Relaxed structures from a DFT study of C at the asymmetric 31° grain boundary (-5 -3 4)/(-3 2 1) in θ-CuAl2

They can include metastable forms and reference structures, such as a clean host or a free molecule. Learned potentials proposed many of the starting structures, and made any amorphous part.

The guest in the perfect crystal (Al96CCu48), relaxed in r2SCAN:
145
Lattice="12.9551 0 0 -0.4446 12.9475 0 -6.393 -6.3407 12.3674" pbc="T T T"
Al 7.584 6.517 0.247
Al 3.417 2.205 0.255
Al 11.659 10.839 0.278
Cu 8.552 0.081 0.393
Cu -0.223 4.385 0.39
Cu 3.981 8.67 0.406
Al 6.26 3.638 0.539
Al 10.41 7.945 0.546
Al 1.63 12.41 0.592
Al 6.264 0.988 1.044
Al 10.427 5.291 1.025
Al 1.627 9.49 1.121
Cu -0.224 0.205 1.17
Cu 3.954 4.53 1.168
Cu 8.106 8.842 1.17
Al 9.102 2.404 1.302
Al 0.317 6.71 1.305
Al 4.563 11.043 1.373
Al 11.762 2.484 1.795
Al 2.973 6.803 1.8
Al 7.185 11.127 1.819
Cu 8.123 4.679 1.936
Cu -0.669 9 1.94
Cu 3.957 0.353 1.951
Al 10.426 -0.391 2.081
Al 1.646 3.928 2.078
Al 5.821 8.235 2.103
Al 1.638 1.299 2.615
Al 5.811 5.583 2.573
Al 9.979 9.893 2.576
Cu 8.132 0.514 2.714
Cu -0.666 4.815 2.706
Cu 3.508 9.146 2.717
Al 4.484 2.685 2.858
Al 8.658 7.002 2.852
Al -0.136 11.323 2.878
Al 7.142 2.782 3.337
Al -1.636 7.095 3.34
Al 2.974 -1.53 3.376
Cu -0.666 0.651 3.49
Cu 3.509 4.961 3.487
Cu 7.691 9.274 3.496
Al 5.817 -0.108 3.634
Al 9.985 4.205 3.627
Al 1.193 8.505 3.676
Al 9.987 1.551 4.12
Al 1.204 5.859 4.106
Al 5.371 10.176 4.125
Cu 7.678 5.103 4.249
Cu 3.511 0.797 4.275
Cu -1.115 9.418 4.266
Al 8.667 -1.339 4.399
Al -0.13 2.976 4.4
Al 4.037 7.292 4.398
Al -1.64 -1.251 4.891
Al 2.529 3.069 4.898
Al 6.692 7.379 4.884
Cu 7.681 0.933 5.022
Cu -1.1 5.247 5.022
Cu 3.067 9.565 5.044
Al 1.203 0.177 5.176
Al 5.369 4.489 5.164
Al 9.542 8.797 5.18
Al 1.199 -2.492 5.665
Al 5.367 1.834 5.663
Al 9.544 6.141 5.654
Cu -1.108 1.075 5.802
Cu 3.064 5.39 5.805
Cu 7.235 9.712 5.801
Al 8.203 3.261 5.936
Al -0.573 7.576 5.944
Al 4.037 -1.052 5.958
Al 6.693 -0.962 6.424
Al -2.081 3.353 6.429
Al 2.089 7.664 6.441
Cu -1.11 -3.093 6.578
Cu 3.059 1.224 6.59
Cu 7.233 5.54 6.56
Al -3.415 0.459 6.712
Al 0.762 4.769 6.712
Al 4.925 9.083 6.72
Al -3.418 -2.185 7.208
Al 0.756 2.113 7.212
Al 4.928 6.432 7.211
Cu 7.23 1.355 7.336
Cu -1.544 5.681 7.337
Cu 3.061 -2.954 7.356
Al -0.569 -0.767 7.482
Al 3.594 3.549 7.503
Al 7.76 7.866 7.476
Al 6.242 3.628 7.93
Al 2.087 -0.68 7.985
Al -2.53 7.956 7.971
Cu 7.224 -2.798 8.107
Cu -1.548 1.5 8.115
Cu 2.616 5.822 8.122
Al -3.853 5.063 8.23
Al 0.758 -3.57 8.263
Al 4.931 0.747 8.265
Al -3.858 2.397 8.728
Al 4.922 -1.909 8.755
Al 0.308 6.721 8.753
Cu -1.543 -2.656 8.888
Cu 2.617 1.642 8.905
Cu 6.802 5.967 8.888
Al 7.767 -0.49 9.024
Al -0.985 3.824 8.992
Al 3.16 8.145 9.035
Al 6.256 -4.701 9.505
Al -2.528 -0.396 9.523
Al 1.648 3.923 9.532
Cu 2.619 -2.527 9.669
Cu 6.798 1.783 9.664
Cu -2.005 6.113 9.657
Al -3.856 -3.236 9.78
Al 0.306 1.036 9.811
Al 4.481 5.35 9.801
Al -4.297 7.094 10.233
Al 0.316 -1.619 10.301
Al 4.479 2.693 10.299
Cu 6.785 -2.398 10.435
Cu -2.007 1.929 10.435
Cu 2.172 6.251 10.44
Al -5.74 4.095 10.478
Al -1.011 -4.504 10.562
Al 3.151 -0.202 10.585
Al -2.834 4.2 11.017
Al 1.644 -4.423 11.067
Al 5.811 -0.131 11.056
Cu -1.987 -2.252 11.212
Cu 2.172 2.074 11.218
Cu 6.309 6.421 11.2
Al -4.295 1.214 11.323
Al 4.479 -2.999 11.354
Al -0.134 5.638 11.357
Al 4.461 -5.647 11.856
Al -4.303 -1.394 11.85
Al -0.139 2.978 11.851
Cu 2.173 -2.097 11.987
Cu 6.304 2.178 11.986
C -4.525 4.387 11.987
Cu -2.407 6.572 11.986
Al -5.634 -4.231 12.125
Al -1.463 0.071 12.118
Al 2.653 4.404 12.127

The guest in the perfect crystal (Al96CCu48), relaxed in r2SCAN:
145
Lattice="12.9551 0 0 -0.4446 12.9475 0 -6.393 -6.3407 12.3674" pbc="T T T"
Al 3.413 2.22 0.264
Al 7.576 6.533 0.252
Al 11.72 10.854 0.296
Cu 8.563 0.088 0.383
Cu -0.232 4.386 0.399
Cu 3.934 8.711 0.399
Al 6.259 3.639 0.533
Al 10.428 7.957 0.535
Al 1.638 12.281 0.559
Al 6.25 0.983 1.023
Al 10.423 5.3 1.024
Al 1.634 9.616 1.057
Cu -0.226 0.231 1.172
Cu 3.957 4.529 1.18
Cu 8.12 8.856 1.165
Al 9.094 2.41 1.302
Al 0.311 6.722 1.317
Al 4.494 11.05 1.357
Al 11.75 2.498 1.805
Al 2.976 6.811 1.811
Al 7.142 11.129 1.785
Cu 8.12 4.684 1.931
Cu 3.95 0.375 1.952
Cu -0.675 8.997 1.951
Al 10.424 -0.383 2.076
Al 1.644 3.915 2.079
Al 5.808 8.247 2.076
Al 1.641 1.272 2.576
Al 5.811 5.595 2.567
Al 9.974 9.909 2.576
Cu 8.122 0.506 2.697
Cu -0.664 4.823 2.709
Cu 3.503 9.138 2.727
Al 8.647 7.014 2.846
Al 4.488 2.692 2.864
Al -0.138 11.325 2.858
Al 7.145 2.782 3.329
Al -1.646 7.102 3.343
Al 2.978 -1.53 3.352
Cu -0.667 0.655 3.485
Cu 3.502 4.966 3.487
Cu 7.673 9.288 3.482
Al 5.814 -0.104 3.624
Al 9.981 4.223 3.621
Al 1.192 8.537 3.634
Al 9.977 1.554 4.111
Al 1.195 5.881 4.107
Al 5.367 10.189 4.123
Cu 7.669 5.112 4.242
Cu 3.499 0.797 4.266
Cu -1.12 9.431 4.266
Al 8.652 -1.338 4.389
Al -0.134 2.981 4.396
Al 4.044 7.298 4.404
Al -1.644 -1.245 4.888
Al 2.514 3.07 4.888
Al 6.699 7.386 4.889
Cu 7.67 0.934 5.013
Cu -1.104 5.26 5.021
Cu 3.058 9.575 5.039
Al 1.193 0.18 5.168
Al 5.365 4.502 5.162
Al 9.532 8.819 5.181
Al 9.544 6.174 5.61
Al 1.195 -2.474 5.66
Al 5.364 1.839 5.654
Cu -1.108 1.08 5.798
Cu 3.046 5.404 5.791
Cu 7.227 9.717 5.8
Al 8.207 3.261 5.911
Al -0.583 7.583 5.947
Al 4.039 -1.051 5.951
Al 6.697 -0.955 6.43
Al -2.083 3.356 6.409
Al 2.078 7.675 6.436
Cu -1.108 -3.084 6.581
Cu 3.049 1.217 6.574
Cu 7.228 5.532 6.569
Al -3.413 0.432 6.673
Al 0.758 4.785 6.711
Al 4.925 9.095 6.714
Al -3.421 -2.198 7.21
Al 0.754 2.121 7.207
Al 4.915 6.443 7.185
Cu 7.225 1.377 7.337
Cu -1.55 5.678 7.347
Cu 3.058 -2.949 7.351
Al -0.581 -0.753 7.492
Al 3.552 3.551 7.468
Al 7.764 7.875 7.487
Al 6.174 3.635 7.914
Al 2.079 -0.674 7.986
Al -2.536 7.968 7.982
Cu 7.227 -2.8 8.12
Cu -1.551 1.527 8.117
Cu 2.631 5.836 8.117
Al 4.917 0.742 8.244
Al -3.845 5.189 8.164
Al 0.754 -3.561 8.263
Al 4.92 -1.908 8.748
Al -3.85 2.271 8.697
Al 0.327 6.733 8.741
Cu -1.551 -2.655 8.897
Cu 2.629 1.649 8.895
Cu 6.756 6.008 8.882
Al 7.764 -0.475 9.033
Al -0.923 3.839 9.009
Al 3.152 8.16 9.041
Al 6.251 -4.682 9.536
Al -2.534 -0.379 9.53
Al 1.69 3.933 9.528
Cu 2.615 -2.513 9.668
Cu 6.75 1.764 9.669
C -4.09 3.956 9.666
Cu -1.961 6.16 9.668
Al -3.864 -3.216 9.805
Al 0.326 1.037 9.799
Al 4.483 5.359 9.803
Al 0.309 -1.611 10.3
Al 4.477 2.699 10.298
Al -4.317 7.124 10.332
Cu 6.774 -2.359 10.443
Cu 2.171 6.262 10.437
Cu -1.967 1.916 10.455
Al -1.024 -4.48 10.599
Al 3.143 -0.187 10.588
Al -5.78 4.137 10.639
Al 1.637 -4.409 11.07
Al 5.799 -0.106 11.093
Cu -1.997 -2.213 11.22
Cu 2.171 2.086 11.214
Al -2.872 4.242 11.176
Cu 6.35 6.409 11.219
Al 4.472 -2.992 11.354
Al -4.315 1.243 11.421
Al -0.136 5.644 11.356
Al 4.481 -5.647 11.844
Al -4.312 -1.374 11.874
Al -0.138 2.987 11.853
Cu 2.168 -2.083 11.986
Cu 6.348 2.224 11.998
Cu -2.455 6.554 11.991
Al -5.639 -4.214 12.132
Al -1.469 0.091 12.15
Al 2.695 4.414 12.123

The guest in the perfect crystal (Al96CCu48), relaxed in r2SCAN:
145
Lattice="12.9551 0 0 -0.4446 12.9475 0 -6.393 -6.3407 12.3674" pbc="T T T"
Al 3.401 2.221 0.246
Al 7.579 6.535 0.249
Al 11.744 10.857 0.286
Cu 8.548 0.09 0.399
Cu -0.231 4.401 0.397
Cu 3.95 8.714 0.405
Al 6.245 3.644 0.537
Al 1.632 12.279 0.543
Al 10.407 7.944 0.586
Al 6.247 0.99 1.029
Al 10.419 5.298 1.016
Al 1.631 9.616 1.035
Cu -0.23 0.236 1.184
Cu 3.937 4.543 1.158
Cu 8.099 8.857 1.175
Al 9.084 2.416 1.309
Al 0.297 6.732 1.308
Al 4.482 11.048 1.308
Al 11.743 2.509 1.807
Al 2.951 6.819 1.793
Al 7.129 11.136 1.8
Cu 3.941 0.373 1.931
Cu 8.115 4.686 1.931
Cu -0.673 9.005 1.954
Al 10.418 -0.384 2.085
Al 1.629 3.929 2.074
Al 5.801 8.236 2.09
Al 1.626 1.274 2.573
Al 5.804 5.58 2.563
Al 9.969 9.895 2.575
Cu 8.107 0.515 2.711
Cu -0.677 4.829 2.715
Cu 3.494 9.151 2.71
Al 4.462 2.7 2.845
Al 8.642 7.015 2.853
Al -0.149 11.336 2.868
Al 2.952 -1.522 3.333
Al 7.133 2.792 3.338
Al -1.651 7.104 3.35
Cu -0.682 0.664 3.5
Cu 3.492 4.979 3.47
Cu 7.659 9.294 3.487
Al 5.799 -0.101 3.621
Al 9.977 4.208 3.621
Al 1.184 8.522 3.63
Al 9.971 1.553 4.121
Al 1.188 5.871 4.121
Al 5.352 10.203 4.118
Cu 3.49 0.795 4.245
Cu 7.671 5.121 4.246
Cu -1.124 9.434 4.265
Al 8.645 -1.327 4.392
Al -0.146 2.989 4.412
Al 4.019 7.306 4.386
Al 2.501 3.068 4.84
Al -1.654 -1.241 4.895
Al 6.684 7.396 4.88
Cu 7.666 0.939 5.024
Cu -1.124 5.261 5.031
Cu 3.039 9.589 5.017
Al 5.362 4.502 5.14
Al 1.19 0.187 5.174
Al 9.528 8.818 5.172
Al 5.357 1.837 5.638
Al 1.182 -2.469 5.664
Al 9.523 6.161 5.662
Cu -1.123 1.082 5.814
Cu 3.061 5.406 5.798
Cu 7.227 9.731 5.797
Al 4.026 -1.05 5.933
Al 8.231 3.263 5.9
Al -0.58 7.584 5.944
Al 6.686 -0.957 6.432
Al -2.093 3.362 6.441
Al 2.071 7.686 6.415
Cu -1.121 -3.087 6.578
Cu 3.058 1.223 6.573
Cu 7.21 5.553 6.566
Al -3.434 0.476 6.72
Al 0.741 4.789 6.711
Al 4.914 9.151 6.69
Al 4.917 6.534 7.142
Al -3.425 -2.179 7.21
Al 0.738 2.133 7.208
Cu 3.044 -2.958 7.344
Cu 7.208 1.367 7.345
Cu -1.568 5.69 7.35
Al 3.476 3.535 7.39
Al -0.59 -0.762 7.495
Al 7.759 7.883 7.471
Al 6.385 3.639 7.924
Al 2.071 -0.691 7.966
Al -2.541 7.964 7.976
Cu 7.228 -2.812 8.122
Cu -1.569 1.514 8.128
Cu 2.568 5.86 8.11
Al 4.919 0.654 8.232
Al 0.739 -3.56 8.264
Al -3.875 5.077 8.266
Al 4.911 -1.954 8.76
Al -3.88 2.417 8.76
Al 0.276 6.74 8.765
Cu -1.568 -2.658 8.896
Cu 2.564 1.618 8.895
C 4.696 3.824 8.898
Cu 6.807 6.012 8.895
Al 7.752 -0.49 9.028
Al -1.088 3.844 9.036
Al 3.136 8.155 9.034
Al 6.238 -4.696 9.531
Al -2.55 -0.384 9.524
Al 1.525 3.937 9.555
Cu 2.598 -2.516 9.667
Cu 6.802 1.769 9.682
Cu -2.027 6.128 9.669
Al -3.873 -3.263 9.816
Al 0.276 1.044 9.823
Al 4.452 5.508 9.868
Al 0.293 -1.61 10.301
Al -4.314 7.034 10.32
Cu 6.775 -2.371 10.445
Cu -2.028 1.94 10.447
Al 4.448 2.589 10.399
Cu 2.153 6.25 10.447
Al -1.031 -4.497 10.578
Al 3.138 -0.191 10.582
Al -5.571 4.142 10.65
Al 1.629 -4.418 11.072
Al 5.794 -0.098 11.077
Al -2.949 4.226 11.096
Cu -2.011 -2.222 11.213
Cu 2.153 2.099 11.217
Cu 6.333 6.4 11.227
Al 4.468 -2.973 11.354
Al -4.313 1.334 11.379
Al -0.152 5.656 11.357
Al -4.322 -1.319 11.85
Al 4.459 -5.602 11.891
Al -0.155 2.991 11.852
Cu 2.155 -2.086 11.982
Cu 6.329 2.245 11.994
Cu -2.446 6.56 11.991
Al -5.649 -4.216 12.134
Al -1.476 0.101 12.128
Al 2.685 4.421 12.155
